Relaxed point defects in LiZnI3 (Cmc21)

Each is one defect in a periodic cell, named by the atoms that it adds and removes. Nearby atoms may have rearranged, and its site needn't be the most stable one. Unless it was free, the lattice is the bulk crystal's, which may come from another functional.

I in place of one Zn atom (I31Li10Zn9, charge +2, atomic moments summing to 0.7 μB), loosely relaxed in r2SCAN+rVV10:
50
Lattice="8.3906 0 -6.9929 6.2929 11.1356 0 12.5859 0 6.9929" pbc="T T T"
I 10.501 2.449 -5.64
I 14.945 9.939 -5.553
I 12.431 6.503 -5.437
Li 14.672 7.326 -3.519
Li 10.599 7.193 -3.24
Zn 10.468 2.546 -3.09
Zn 14.608 2.648 -3.133
Zn 6.266 2.517 -2.937
I 20.887 8.975 -2.425
I 16.739 1.376 -2.18
I 12.594 8.807 -2.157
I 8.462 8.691 -2.148
I 16.817 8.655 -2.119
I 8.397 1.25 -2.037
I 4.121 1.298 -2.008
I 12.569 1.305 -2.045
I 6.269 4.913 -1.92
I 10.463 4.855 -1.861
I 14.619 4.944 -1.914
I 18.871 4.889 -1.83
Li 21.047 3.675 -0.201
Li 16.675 3.784 -0.164
Li 8.356 3.768 -0.076
Li 12.549 3.757 -0.075
Li 4.17 3.938 -0.03
I 21.703 8.311 0.192
Zn 8.519 8.479 0.407
Zn 12.614 8.482 0.371
Zn 16.776 8.473 0.421
Zn 25.485 8.781 0.366
I 23.493 10.488 1.175
I 10.453 2.421 1.343
I 6.225 2.467 1.325
I 14.619 2.402 1.373
I 14.664 9.803 1.385
I 18.847 2.305 1.451
I 10.586 9.796 1.533
I 16.689 6.122 1.562
I 8.286 6.171 1.574
I 12.495 6.165 1.56
I 20.775 5.887 1.718
I 18.612 9.81 1.716
Li 14.626 7.253 3.185
Li 10.309 7.045 3.355
Li 18.821 7.303 3.364
Zn 10.498 2.613 3.871
Zn 14.671 2.639 3.92
I 16.778 8.731 4.798
I 12.578 1.321 4.943
I 14.667 5.001 5.063

I in place of one Zn atom (I31Li10Zn9, charge -2, atomic moments summing to 0.7 μB), loosely relaxed in r2SCAN+rVV10:
50
Lattice="8.3906 0 -6.9929 6.2929 11.1356 0 12.5859 0 6.9929" pbc="T T T"
I 10.434 2.382 -5.62
I 14.653 9.75 -5.504
I 12.54 6.142 -5.332
Li 10.353 7.479 -3.748
Li 14.694 7.259 -3.57
Zn 6.213 2.649 -3.102
Zn 10.45 2.665 -3.074
Zn 14.653 2.516 -3.019
I 12.545 8.562 -2.196
I 16.917 8.649 -2.169
I 4.163 1.255 -2.092
I 8.329 1.345 -2.119
I 8.313 8.711 -2.123
I 12.503 1.299 -2.034
I 16.762 1.26 -1.988
I 18.791 4.763 -2.02
I 14.672 4.869 -1.872
I 6.104 4.863 -1.737
I 10.544 4.896 -1.74
I 20.567 7.52 -0.441
Li 8.302 3.855 -0.064
Li 4.081 3.814 -0.007
Li 16.774 3.833 -0.008
Li 12.538 3.862 0.029
Li 20.893 4.129 0.066
Zn 18.052 8.19 0.12
Zn 8.322 8.495 0.406
Zn 12.568 8.655 0.378
Zn 25.002 8.539 0.547
I 14.703 9.903 1.037
I 10.369 9.928 1.192
I 10.406 2.436 1.332
I 18.825 2.39 1.348
I 6.236 2.406 1.421
I 14.632 2.459 1.391
I 16.845 6.255 1.513
I 8.386 6.185 1.602
I 12.583 6.28 1.594
I 23.057 9.826 1.558
I 18.583 10.02 1.798
I 20.93 5.704 2.324
Li 14.732 7.832 2.95
Li 18.858 7.497 3.36
Li 10.736 7.435 3.548
Zn 10.456 2.421 3.878
Zn 14.623 2.542 3.962
I 12.673 9.376 4.055
I 12.554 1.214 4.963
I 16.689 8.571 4.974
I 14.602 4.87 5.079

Li in place of one I atom (I29Li11Zn10, charge +2), relaxed in r2SCAN+rVV10:
50
Lattice="8.3906 0 -6.9929 6.2929 11.1356 0 12.5859 0 6.9929" pbc="T T T"
Li 8.426 0.965 -6.339
I 10.508 2.531 -5.588
I 14.677 9.653 -5.405
I 12.587 6.178 -5.276
Li 18.899 7.377 -3.464
Li 10.507 7.368 -3.449
Li 14.691 7.206 -3.33
Zn 11.141 2.846 -3.153
Zn 5.687 2.919 -3.205
Zn 14.763 2.465 -3.059
I 12.64 1.118 -2.07
I 4.168 1.242 -2.037
I 16.809 1.203 -2.007
I 8.389 8.704 -2.04
I 12.605 8.684 -2.043
I 16.767 8.676 -2.039
I 20.987 8.693 -2.027
I 14.594 4.786 -1.854
I 18.811 4.887 -1.892
I 10.435 4.833 -1.783
I 6.392 4.895 -1.819
Li 20.938 4.36 -0.165
Li 16.666 3.956 -0.091
Li 4.297 3.949 -0.027
Li 12.612 3.889 0.163
Li 8.431 3.849 0.278
Zn 8.49 8.474 0.484
Zn 12.604 8.533 0.507
Zn 16.772 8.54 0.508
Zn 25.05 8.462 0.483
Zn 20.957 8.611 0.52
I 10.514 2.345 1.38
I 6.298 2.373 1.365
I 14.713 2.395 1.421
I 18.87 2.513 1.371
I 10.489 9.843 1.498
I 14.682 9.833 1.516
I 18.853 9.853 1.528
I 23.084 9.863 1.532
I 8.391 6.195 1.724
I 12.579 6.22 1.723
I 16.788 6.194 1.684
I 20.989 6.286 1.741
Li 14.679 7.391 3.456
Li 18.851 7.403 3.47
Zn 10.406 2.562 3.928
Zn 14.645 2.602 3.958
I 12.569 1.222 4.888
I 16.78 8.692 4.953
I 14.731 4.914 5.137

Li in place of one I atom (I29Li11Zn10, charge -2), relaxed in r2SCAN+rVV10:
50
Lattice="8.3906 0 -6.9929 6.2929 11.1356 0 12.5859 0 6.9929" pbc="T T T"
Zn 12.694 8.669 -6.459
I 10.537 2.52 -5.626
I 14.791 9.886 -5.56
I 12.569 6.321 -5.318
Li 14.849 7.282 -3.683
Li 10.458 7.429 -3.357
Zn 14.52 2.61 -3.159
Zn 5.867 2.774 -3.234
Zn 10.301 2.658 -3.092
I 16.594 1.277 -2.179
I 8.154 1.473 -2.167
I 12.451 1.359 -2.051
I 21.138 8.542 -2.068
I 12.687 8.652 -2.072
I 16.868 8.704 -2.097
I 18.833 4.985 -2.03
I 14.672 4.9 -1.912
I 10.547 4.975 -1.857
I 3.168 0.116 -1.834
I 6.388 5.129 -1.781
Zn 8.444 7.75 -1.044
Li 21.068 3.599 -0.472
Li 16.801 3.647 -0.075
Li 12.682 3.729 0.026
Li 8.325 3.889 -0.026
Li 4.251 4.096 -0.033
Zn 16.885 8.534 0.448
Zn 12.639 8.541 0.508
Zn 21.118 8.596 0.477
I 19.075 2.615 1.136
I 10.396 2.427 1.248
I 6.175 2.425 1.275
I 18.981 9.874 1.448
I 23.167 9.983 1.423
I 14.799 2.403 1.462
I 14.811 9.809 1.459
I 12.766 6.142 1.618
I 8.404 6.189 1.577
I 16.919 6.204 1.624
I 10.64 9.679 1.613
I 21.088 6.344 1.774
Li 10.466 7.299 3.17
Li 18.964 7.236 3.445
Li 14.812 7.036 3.524
Zn 16.154 2.377 3.849
Zn 10.24 2.649 3.808
I 12.325 1.437 4.686
I 16.965 8.739 4.918
I 14.847 4.673 5.062
Li 19.605 10.227 5.729

Li in place of one I atom (I29Li11Zn10, charge -4), loosely relaxed in r2SCAN+rVV10:
50
Lattice="8.3906 0 -6.9929 6.2929 11.1356 0 12.5859 0 6.9929" pbc="T T T"
I 10.506 2.672 -5.667
I 14.585 9.954 -5.689
I 12.481 6.211 -5.524
Li 14.483 7.027 -3.641
Zn 9.76 1.093 -3.507
Li 10.543 7.187 -3.448
Zn 14.528 2.565 -2.96
Li 14.636 10.273 -2.459
I 12.661 8.495 -2.224
I 4.08 1.343 -2.113
I 16.763 1.34 -2.097
I 20.962 8.707 -2.146
I 8.376 8.774 -2.141
I 12.527 1.303 -2.01
I 18.816 4.993 -1.971
I 16.825 8.633 -2.036
I 10.496 4.984 -1.919
I 14.723 4.924 -1.823
I 6.224 4.984 -1.843
Zn 8.21 1.915 -1.636
Zn 6.544 0.307 -0.544
Li 4.159 3.711 -0.396
Li 8.395 4.247 -0.295
Li 12.409 3.984 -0.12
Li 20.871 3.623 0.033
Li 16.924 3.681 -0.003
Zn 25.137 8.542 0.348
Zn 20.978 8.57 0.413
Zn 8.45 8.766 0.431
Zn 16.776 8.567 0.555
I 10.318 2.52 1.289
I 14.595 2.485 1.309
I 23.056 9.92 1.342
I 18.918 9.909 1.412
I 18.88 2.503 1.452
I 6.272 2.74 1.483
I 12.589 6.226 1.55
I 14.768 9.812 1.531
I 10.444 9.97 1.488
I 16.86 6.196 1.618
I 20.95 6.281 1.614
I 8.316 6.401 1.619
Li 10.661 7.39 3.056
Li 14.556 7.284 3.152
Li 18.875 7.184 3.633
Zn 10.441 2.675 3.835
Zn 14.678 2.63 3.883
I 12.495 1.336 4.839
I 16.715 8.731 4.79
I 14.577 4.991 5.026

Li in place of one I atom (I29Li11Zn10, charge +1, atomic moments summing to 0.6 μB), loosely relaxed in r2SCAN+rVV10:
50
Lattice="8.3906 0 -6.9929 6.2929 11.1356 0 12.5859 0 6.9929" pbc="T T T"
Li 8.367 0.934 -6.482
I 10.491 2.474 -5.58
I 14.691 9.652 -5.414
I 12.599 6.147 -5.286
Li 10.523 7.373 -3.482
Li 18.913 7.355 -3.454
Li 14.694 7.17 -3.338
Zn 11.111 2.856 -3.172
Zn 14.801 2.505 -3.024
I 12.648 1.169 -2.052
I 16.856 1.219 -2.018
I 8.409 8.71 -2.044
I 12.621 8.663 -2.033
I 16.78 8.654 -2.031
I 21.003 8.711 -2.027
I 4.221 1.247 -1.877
I 18.796 4.911 -1.895
I 14.645 4.81 -1.798
I 6.398 4.907 -1.775
I 10.457 4.864 -1.804
Li 4.287 3.825 -0.155
Li 20.801 4.219 -0.055
Li 16.769 3.732 -0.047
Li 8.343 3.88 0.198
Li 12.62 3.858 0.152
Zn 25.072 8.431 0.482
Zn 8.496 8.476 0.478
Zn 12.619 8.521 0.517
Zn 16.796 8.491 0.521
Zn 20.959 8.602 0.524
I 14.659 2.309 1.359
I 6.295 2.388 1.416
I 10.468 2.404 1.368
I 18.937 2.49 1.404
I 10.508 9.822 1.518
I 14.701 9.803 1.523
I 23.1 9.841 1.536
I 18.85 9.85 1.507
I 8.414 6.199 1.724
I 12.596 6.208 1.727
I 16.792 6.154 1.708
I 20.97 6.286 1.743
Zn 17.554 3.462 3.507
Li 14.699 7.33 3.523
Li 18.882 7.274 3.638
Zn 10.492 2.571 3.935
Zn 15.005 2.756 3.885
I 12.684 1.33 4.797
I 16.803 8.719 4.956
I 14.6 4.986 5.242

Li in place of one I atom (I29Li11Zn10, charge -1, atomic moments summing to 0.6 μB), relaxed in r2SCAN+rVV10:
50
Lattice="8.3906 0 -6.9929 6.2929 11.1356 0 12.5859 0 6.9929" pbc="T T T"
Zn 12.711 8.66 -6.513
I 10.467 2.504 -5.597
I 14.794 9.887 -5.595
I 12.625 6.299 -5.352
Li 14.863 7.342 -3.657
Li 10.609 7.295 -3.54
Zn 5.966 2.829 -3.212
Zn 14.527 2.605 -3.148
Zn 10.288 2.645 -3.05
I 16.605 1.27 -2.164
I 8.105 1.443 -2.141
I 12.442 1.353 -2.052
I 21.119 8.537 -2.101
I 12.684 8.619 -2.105
I 16.876 8.726 -2.114
I 18.839 4.95 -1.984
I 3.502 0.386 -1.853
I 14.655 4.905 -1.92
I 10.486 4.97 -1.84
I 6.35 5.073 -1.816
Zn 8.41 7.803 -0.876
Li 21.021 3.715 -0.308
Li 16.76 3.726 -0.162
Li 12.629 3.791 -0.008
Li 8.34 3.843 0.066
Li 4.168 4.002 0.09
Zn 16.861 8.541 0.424
Zn 21.093 8.537 0.441
Zn 12.622 8.52 0.477
I 18.929 2.504 1.228
I 6.168 2.4 1.287
I 10.442 2.393 1.298
I 14.799 2.407 1.448
I 14.782 9.794 1.444
I 23.146 9.881 1.434
I 10.588 9.659 1.531
I 18.987 9.822 1.465
I 12.731 6.134 1.619
I 8.405 6.167 1.592
I 16.889 6.19 1.58
I 21.075 6.252 1.707
Li 10.48 7.333 3.199
Li 14.816 7.129 3.445
Li 18.922 7.219 3.359
Zn 10.285 2.608 3.849
Zn 15.989 2.579 3.782
I 12.387 1.464 4.844
I 16.968 8.741 4.88
I 14.879 4.712 5.052
Li 19.812 10.248 5.689

Li in place of one I atom (I29Li11Zn10, charge -3, atomic moments summing to 0.5 μB), relaxed in r2SCAN+rVV10:
50
Lattice="8.3906 0 -6.9929 6.2929 11.1356 0 12.5859 0 6.9929" pbc="T T T"
I 10.517 2.619 -5.714
I 14.654 10.025 -5.731
I 12.553 6.241 -5.504
Li 14.5 7.062 -3.551
Li 10.548 7.132 -3.44
Zn 9.875 1.837 -3.231
Zn 14.501 2.562 -2.93
Li 14.603 10.429 -2.84
I 8.375 8.618 -2.156
I 12.625 8.581 -2.213
I 4.004 1.224 -2.129
I 12.485 1.227 -2.05
I 16.735 1.334 -2.058
I 16.754 8.742 -2.098
I 20.98 8.691 -2.14
I 10.502 4.814 -1.985
I 6.328 4.711 -1.887
I 18.83 4.985 -1.943
I 14.678 4.92 -1.807
Zn 7.994 1.855 -1.706
Zn 6.595 0.215 -0.516
Li 4.185 3.612 -0.44
Li 8.456 4.242 -0.135
Li 20.832 3.632 -0.012
Li 12.433 4.043 -0.023
Li 16.946 3.655 0.056
Zn 20.964 8.572 0.422
Zn 25.12 8.583 0.403
Zn 8.501 8.746 0.404
Zn 16.733 8.666 0.516
I 10.339 2.522 1.298
I 14.591 2.5 1.302
I 23.049 9.936 1.347
I 18.904 9.932 1.393
I 10.509 9.968 1.417
I 18.901 2.487 1.502
I 6.267 2.677 1.508
I 12.559 6.277 1.538
I 14.719 9.885 1.543
I 16.845 6.269 1.565
I 20.985 6.26 1.588
I 8.327 6.409 1.647
Li 10.667 7.454 3.09
Li 14.551 7.251 3.17
Li 18.886 6.997 3.633
Zn 14.641 2.577 3.876
Zn 10.387 2.677 3.855
I 12.452 1.324 4.814
I 16.782 8.637 4.834
I 14.629 4.943 5.007

Zn in place of one I atom (I29Li10Zn11, charge +1), relaxed in r2SCAN+rVV10:
50
Lattice="8.3906 0 -6.9929 6.2929 11.1356 0 12.5859 0 6.9929" pbc="T T T"
I 10.632 2.314 -5.687
I 14.563 9.793 -5.588
I 12.584 6.08 -5.322
Li 14.699 7.331 -3.556
Li 10.646 7.379 -3.401
Zn 10.574 2.57 -3.126
Zn 14.731 2.592 -3.125
Zn 6.422 2.712 -2.972
I 4.322 1.299 -2.24
I 8.452 1.285 -2.146
I 12.656 1.283 -2.09
I 8.402 8.649 -2.12
I 16.765 8.744 -2.121
I 12.646 8.763 -2.106
I 16.856 1.329 -2.048
I 10.48 4.907 -1.954
I 18.96 4.942 -1.974
I 20.872 8.718 -2.038
I 14.709 4.928 -1.938
I 6.349 5.046 -1.86
Li 21.335 3.426 -0.388
Li 16.735 3.821 -0.257
Li 12.645 3.841 -0.108
Li 4.295 3.817 -0.041
Li 8.448 3.907 -0.012
Zn 8.33 8.528 0.441
Zn 12.564 8.556 0.441
Zn 16.74 8.684 0.426
Zn 20.699 7.946 0.477
Zn 25.08 8.381 0.462
Zn 19.612 5.838 0.9
I 6.391 2.394 1.317
I 14.791 2.424 1.285
I 10.55 2.451 1.312
I 19.14 3.039 1.397
I 10.444 9.838 1.411
I 16.835 6.249 1.533
I 22.825 9.373 1.475
I 18.859 9.788 1.495
I 14.641 9.861 1.5
I 12.634 6.22 1.591
I 8.419 6.227 1.662
Li 10.518 7.447 3.388
Li 14.494 7.448 3.529
Li 18.735 7.623 3.584
Zn 14.8 2.626 3.823
Zn 10.548 2.546 3.86
I 12.69 1.26 4.826
I 16.64 8.745 4.92
I 14.763 4.925 5.079

Zn in place of one I atom (I29Li10Zn11, charge +3), relaxed in r2SCAN+rVV10:
50
Lattice="8.3906 0 -6.9929 6.2929 11.1356 0 12.5859 0 6.9929" pbc="T T T"
I 14.731 9.812 -5.624
I 10.699 2.307 -5.544
I 12.415 6.239 -5.387
Li 14.549 7.392 -3.862
Li 10.781 7.345 -3.246
Zn 14.759 2.467 -3.108
Zn 6.402 2.551 -2.955
Zn 10.562 2.595 -3.013
I 8.541 8.662 -2.17
I 20.963 8.768 -2.198
I 12.774 8.849 -2.131
I 4.282 1.26 -2.03
I 8.517 1.266 -1.991
I 12.688 1.326 -1.951
I 16.861 1.32 -1.965
I 14.656 4.962 -1.987
I 19.117 4.96 -2.014
I 16.877 8.582 -2.03
I 6.352 4.916 -1.842
I 10.563 4.923 -1.824
Zn 16.894 6.057 -1.253
Li 21.288 3.397 -0.039
Li 4.293 3.792 -0.009
Li 8.45 3.81 -0.048
Li 12.51 3.779 0.068
Zn 21.058 9.403 0.195
Li 16.85 3.065 0.259
Zn 8.456 8.516 0.391
Zn 25.213 8.526 0.382
Zn 12.669 8.599 0.405
Zn 16.822 8.764 0.604
I 6.389 2.39 1.368
I 10.498 2.365 1.395
I 17.014 6.184 1.427
I 10.536 9.824 1.414
I 14.6 2.4 1.475
I 19.125 2.462 1.47
I 14.724 9.925 1.505
I 23.175 9.918 1.491
I 8.412 6.218 1.645
I 12.791 6.255 1.566
I 18.964 9.861 1.61
Li 10.637 7.343 3.059
Li 14.646 7.26 3.576
Zn 10.583 2.461 3.915
Li 18.925 7.384 3.855
Zn 14.79 2.568 4.029
I 16.742 8.714 4.822
I 12.653 1.253 5.013
I 14.724 4.9 5.196

Zn in place of one I atom (I29Li10Zn11, charge -1), relaxed in r2SCAN+rVV10:
50
Lattice="8.3906 0 -6.9929 6.2929 11.1356 0 12.5859 0 6.9929" pbc="T T T"
I 10.574 2.513 -5.567
I 14.665 9.95 -5.602
I 12.577 6.281 -5.39
Li 10.506 7.13 -3.45
Li 14.652 7.322 -3.547
Zn 14.799 2.602 -3.192
Zn 10.535 1.98 -2.864
Zn 6.228 2.102 -2.869
Zn 8.362 1.313 -2.403
I 12.573 8.774 -2.153
I 16.763 8.77 -2.153
I 16.866 1.309 -2.144
I 8.366 8.617 -2.14
I 20.998 8.658 -2.14
I 3.874 1.198 -2.029
I 12.921 1.209 -2.026
I 14.72 4.929 -1.963
I 6.177 4.815 -1.917
I 10.517 4.781 -1.94
I 18.867 4.958 -1.924
Li 12.562 3.851 -0.192
Li 8.363 4.13 -0.184
Li 4.146 3.764 -0.125
Li 16.794 3.839 -0.076
Li 20.955 3.651 0.122
Zn 20.967 8.548 0.428
Zn 8.376 8.629 0.413
Zn 12.573 8.612 0.402
Zn 16.786 8.606 0.404
Zn 25.149 8.595 0.412
I 6.369 2.465 1.246
I 10.457 2.501 1.263
I 18.736 2.51 1.398
I 14.619 2.557 1.364
I 10.48 9.907 1.421
I 14.677 9.928 1.357
I 18.88 9.899 1.394
I 23.045 9.915 1.37
I 20.958 6.241 1.625
I 8.378 6.31 1.62
I 12.587 6.281 1.558
I 16.764 6.281 1.57
Li 10.492 7.311 3.444
Li 18.852 7.119 3.537
Li 14.69 7.243 3.452
Zn 10.49 2.658 3.821
Zn 14.574 2.649 3.92
I 16.787 8.7 4.84
I 12.489 1.334 4.914
I 14.603 4.955 5.131

Zn in place of one I atom (I29Li10Zn11, charge -3), relaxed in r2SCAN+rVV10:
50
Lattice="8.3906 0 -6.9929 6.2929 11.1356 0 12.5859 0 6.9929" pbc="T T T"
I 10.515 2.479 -5.649
I 12.522 6.202 -5.452
I 14.444 9.872 -5.22
Li 10.315 7.334 -3.761
Li 14.585 7.417 -3.632
Zn 6.488 2.634 -3.106
Zn 10.624 2.72 -3.113
Zn 14.859 2.729 -3.084
Zn 8.382 8.766 -2.532
I 8.596 1.354 -2.14
I 12.723 1.398 -2.109
I 17.013 1.538 -2.134
I 16.676 8.808 -2.055
I 21.019 8.754 -2.128
I 4.592 1.331 -2.047
I 10.488 5.044 -1.951
I 12.393 8.61 -2.008
I 6.43 5.018 -1.943
I 14.605 4.994 -1.796
I 18.717 5.248 -1.776
Li 20.858 3.951 -0.363
Li 4.19 3.587 -0.311
Li 16.74 3.794 -0.093
Zn 8.064 8.377 -0.088
Li 12.615 3.701 0.009
Li 8.373 4.124 0.074
Zn 20.959 8.545 0.418
Zn 16.701 8.539 0.468
Zn 25.214 8.596 0.467
Zn 12.437 8.553 0.554
I 10.347 2.545 1.186
I 18.96 2.541 1.289
I 6.31 2.517 1.365
I 20.991 6.147 1.439
I 18.828 9.819 1.412
I 23.021 9.867 1.374
I 14.63 2.39 1.494
I 14.634 9.85 1.466
I 10.455 9.822 1.591
I 12.571 6.184 1.689
I 16.733 6.216 1.669
I 8.289 6.167 1.892
Li 19.051 7.247 3.224
Li 10.357 7.452 3.349
Li 14.663 7.101 3.635
Zn 10.97 2.956 3.811
Zn 13.256 2.425 3.852
I 16.882 8.592 4.887
I 14.676 4.671 5.036
I 13.621 0.222 5.232

Zn in place of one I atom (I29Li10Zn11, charge +2, atomic moments summing to 0.5 μB), relaxed in r2SCAN+rVV10:
50
Lattice="8.3906 0 -6.9929 6.2929 11.1356 0 12.5859 0 6.9929" pbc="T T T"
I 10.735 2.257 -5.655
I 14.526 9.796 -5.587
I 12.588 6.051 -5.287
Li 14.682 7.339 -3.557
Li 10.68 7.333 -3.303
Zn 10.612 2.565 -3.107
Zn 14.741 2.599 -3.132
Zn 6.464 2.756 -2.974
I 4.371 1.314 -2.28
I 8.471 1.303 -2.161
I 12.691 1.291 -2.06
I 18.972 5.006 -2.068
I 8.417 8.667 -2.087
I 12.656 8.798 -2.106
I 16.747 8.795 -2.138
I 20.817 8.756 -2.119
I 16.879 1.34 -2.007
I 10.503 4.887 -1.912
I 14.731 4.925 -1.938
I 6.356 5.059 -1.815
Li 21.491 3.342 -0.304
Li 16.663 3.71 -0.276
Li 12.681 3.837 -0.107
Li 4.355 3.786 -0.015
Li 8.476 3.896 0.003
Zn 20.626 8.201 0.362
Zn 12.544 8.564 0.427
Zn 16.642 8.741 0.388
Zn 19.269 5.824 0.49
Zn 25.094 8.325 0.478
Zn 8.3 8.535 0.465
I 6.447 2.371 1.325
I 14.782 2.387 1.304
I 10.593 2.446 1.351
I 19.237 3.17 1.374
I 10.435 9.832 1.41
I 16.818 6.255 1.453
I 22.779 9.271 1.496
I 14.605 9.881 1.528
I 12.678 6.232 1.579
I 18.813 9.726 1.553
I 8.405 6.228 1.664
Li 10.449 7.5 3.261
Li 14.461 7.421 3.561
Zn 14.835 2.63 3.834
Li 18.728 7.604 3.799
Zn 10.598 2.439 3.888
I 12.735 1.243 4.871
I 16.574 8.741 4.946
I 14.773 4.924 5.1

Zn in place of one I atom (I29Li10Zn11, charge -2, atomic moments summing to 0.5 μB), relaxed in r2SCAN+rVV10:
50
Lattice="8.3906 0 -6.9929 6.2929 11.1356 0 12.5859 0 6.9929" pbc="T T T"
I 10.505 2.474 -5.678
I 12.526 6.168 -5.442
I 14.598 9.75 -5.391
Li 10.408 7.269 -3.686
Li 14.582 7.351 -3.594
Zn 6.478 2.635 -3.139
Zn 10.633 2.688 -3.14
Zn 14.86 2.706 -3.095
I 8.584 1.352 -2.165
Zn 8.355 8.839 -2.167
I 4.572 1.356 -2.062
I 12.727 1.383 -2.12
I 17.021 1.54 -2.127
I 12.414 8.642 -2.07
I 16.68 8.795 -2.086
I 21.005 8.799 -2.131
I 6.405 5.02 -1.957
I 10.509 5.011 -1.947
I 14.625 4.992 -1.839
I 18.717 5.255 -1.774
Li 4.175 3.591 -0.329
Li 20.869 4.004 -0.302
Li 16.746 3.794 -0.092
Li 12.613 3.673 -0.002
Li 8.377 4 -0.038
Zn 8.338 8.392 0.2
Zn 16.691 8.535 0.446
Zn 20.936 8.588 0.406
Zn 12.485 8.549 0.498
Zn 25.16 8.542 0.474
I 10.35 2.536 1.196
I 18.971 2.529 1.265
I 6.306 2.529 1.355
I 18.809 9.82 1.441
I 14.617 9.878 1.411
I 23.022 9.852 1.449
I 14.638 2.414 1.483
I 20.955 6.237 1.541
I 10.427 9.828 1.511
I 12.548 6.209 1.662
I 16.679 6.221 1.656
I 8.339 6.19 1.76
Li 18.877 7.244 3.263
Li 10.408 7.433 3.422
Li 14.621 7.099 3.628
Zn 13.244 2.532 3.798
Zn 10.931 2.938 3.832
I 16.802 8.611 4.898
I 13.595 0.238 5.116
I 14.651 4.711 5.053

Zn in place of one Li atom (I30Li9Zn11, charge +1), relaxed in r2SCAN+rVV10:
50
Lattice="8.3906 0 -6.9929 6.2929 11.1356 0 12.5859 0 6.9929" pbc="T T T"
I 10.423 2.512 -5.71
I 14.688 9.822 -5.611
I 12.594 6.198 -5.387
Li 14.703 7.308 -3.561
Li 10.59 7.337 -3.508
Zn 6.336 2.603 -3.084
Zn 10.468 2.612 -3.09
Zn 14.677 2.594 -3.131
I 4.225 1.278 -2.158
I 12.561 1.278 -2.181
I 8.391 8.636 -2.18
I 12.628 8.725 -2.152
I 20.969 8.716 -2.176
I 8.402 1.26 -2.135
I 16.77 1.292 -2.095
I 16.805 8.671 -2.136
I 6.281 4.926 -1.918
I 10.476 4.921 -1.898
I 14.697 4.903 -1.918
I 18.97 4.861 -1.836
Li 4.278 3.878 -0.07
Li 12.593 3.872 -0.065
Li 16.709 3.859 -0.09
Li 8.387 3.86 -0.032
Zn 20.981 3.972 0.015
Zn 8.389 8.5 0.38
Zn 16.762 8.516 0.412
Zn 25.173 8.517 0.401
Zn 12.588 8.556 0.399
Zn 20.967 8.594 0.363
I 6.287 2.409 1.31
I 10.505 2.429 1.347
I 14.687 2.426 1.346
I 18.943 2.512 1.3
I 10.464 9.845 1.375
I 14.689 9.848 1.408
I 18.873 9.804 1.431
I 23.069 9.807 1.424
I 8.406 6.196 1.626
I 12.589 6.228 1.594
I 16.773 6.19 1.618
I 20.979 6.203 1.578
Li 10.502 7.365 3.375
Li 14.663 7.367 3.375
Li 18.789 7.35 3.466
Zn 10.498 2.516 3.895
Zn 14.683 2.531 3.892
I 16.74 8.703 4.847
I 12.602 1.243 4.931
I 14.614 4.869 5.146

One interstitial Li atom (I60Li21Zn20, charge +1), relaxed in r2SCAN+rVV10:
101
Lattice="0 0 13.9857 -10.4882 -11.1356 0 10.4882 -11.1356 0" pbc="T T T"
Zn -4.194 -13.693 0.408
Zn 0 -13.714 0.404
Zn 4.184 -13.743 0.401
Zn -2.086 -2.609 0.403
Zn 2.101 -2.58 0.405
I -2.093 -19.837 1.324
I 2.093 -19.848 1.346
I 0.017 -8.714 1.347
I 4.199 -8.699 1.32
I -6.299 -12.41 1.411
I -2.088 -12.408 1.409
I 2.105 -12.426 1.401
I 6.294 -12.448 1.381
I -4.193 -8.712 1.354
I -0.003 -1.29 1.4
I 4.192 -16.066 1.592
I -4.193 -16.023 1.605
I 0.004 -16.045 1.587
I -2.093 -4.932 1.592
I 2.099 -4.912 1.589
Li 2.094 -15.002 3.399
Li 6.295 -15.047 3.411
Li -6.298 -14.946 3.392
Li -2.089 -14.945 3.389
Li 0.006 -3.868 3.399
Zn -1.995 -19.67 3.868
Zn 2.145 -19.706 3.895
Zn -4.191 -8.581 3.906
Zn -0.029 -8.575 3.896
Zn 4.11 -8.534 3.864
I -4.193 -13.59 4.837
I 0.014 -13.589 4.828
I 4.202 -13.606 4.83
I 6.298 -9.889 4.77
I -2.1 -2.469 4.829
I 2.083 -2.452 4.829
I 0.031 -20.993 4.912
I -6.281 -9.882 4.916
I -2.095 -9.88 4.918
I 2.089 -9.86 4.909
I -2.076 -17.355 5.062
I 2.12 -17.372 5.072
I -4.192 -6.257 5.099
I -0.009 -6.239 5.07
I 4.183 -6.219 5.061
Li 6.296 -6.928 6.846
Li 0.09 -18.366 6.868
Li -6.286 -7.339 6.912
Li -2.097 -7.341 6.91
Li 2.016 -7.232 6.867
Zn 4.08 -13.851 7.362
Zn -0.034 -13.718 7.379
Zn -4.196 -13.646 7.391
Zn -1.984 -2.717 7.362
Zn 2.131 -2.586 7.379
Li 6.296 -10.115 7.526
I 2.079 -19.838 8.332
I -2.092 -19.733 8.346
I -4.192 -8.712 8.343
I 0.028 -8.705 8.332
I 4.196 -8.597 8.347
I 6.294 -12.624 8.447
I -6.307 -12.39 8.402
I -2.085 -12.387 8.399
I 2.096 -12.446 8.388
I 0.002 -1.314 8.388
I 4.181 -16.122 8.606
I -4.194 -15.973 8.611
I 0.004 -16.037 8.575
I -2.081 -4.989 8.606
I 2.102 -4.906 8.578
Li -6.309 -14.957 10.446
Li -2.076 -14.959 10.444
Li 6.294 -15.111 10.514
Li 2.09 -15.023 10.453
Li 0.011 -3.888 10.454
Zn 2.118 -19.708 10.89
Zn -4.189 -8.598 10.896
Zn -0.006 -8.578 10.889
Zn -2.083 -19.726 10.962
Zn 4.192 -8.59 10.962
I -4.191 -13.588 11.837
I 0.011 -13.598 11.833
I 4.193 -13.624 11.83
I -2.095 -2.49 11.833
I 2.089 -2.461 11.833
I 0.01 -21.043 11.869
I -6.294 -9.885 11.893
I -2.086 -9.884 11.897
I 2.102 -9.908 11.871
I 6.299 -9.934 11.85
I -2.093 -17.381 12.087
I 2.089 -17.395 12.091
I -4.188 -6.281 12.111
I 0.014 -6.262 12.09
I 4.204 -6.245 12.087
Li 0.025 -18.416 13.934
Li -6.293 -7.313 13.938
Li -2.088 -7.316 13.94
Li 2.083 -7.281 13.931
Li 6.299 -7.239 13.955
